Relaxed crystal structures

K2(NO2)(NO3) (P1), relaxed in r2SCAN+rVV10:
{"group": "P1", "cell": {"a": 4.361, "b": 5.226, "c": 6.171, "alpha": 88.34, "beta": 100.14, "gamma": 94.6}, "sites": [["K", "1a", 0, 0, 0], ["K", "1a", 0.2266, 0.5414, 0.4923], ["N", "1a", 0.5155, 0.4614, 0.0097], ["N", "1a", 0.6348, 0.0564, 0.5165], ["O", "1a", 0.3762, 0.0547, 0.39], ["O", "1a", 0.4355, 0.6791, 0.9382], ["O", "1a", 0.7429, 0.2558, 0.6206], ["O", "1a", 0.7804, 0.8581, 0.5434], ["O", "1a", 0.7821, 0.4605, 0.1258]]}

K2(NO2)(NO3) (Cm), relaxed in r2SCAN+rVV10:
{"group": "Cm", "cell": {"a": 9.029, "b": 5.473, "c": 6.232, "beta": 116.26}, "sites": [["K", "2a", 0, 0, 0], ["K", "2a", 0.5061, 0, 0.477], ["N", "2a", 0.2218, 0, 0.6452], ["O", "2a", 0.0738, 0, 0.6093], ["O", "4b", 0.295, 0.1982, 0.6592], ["N", "2a", 0.6959, 0, 0.1566], ["O", "4b", 0.7663, 0.1942, 0.1449]]}
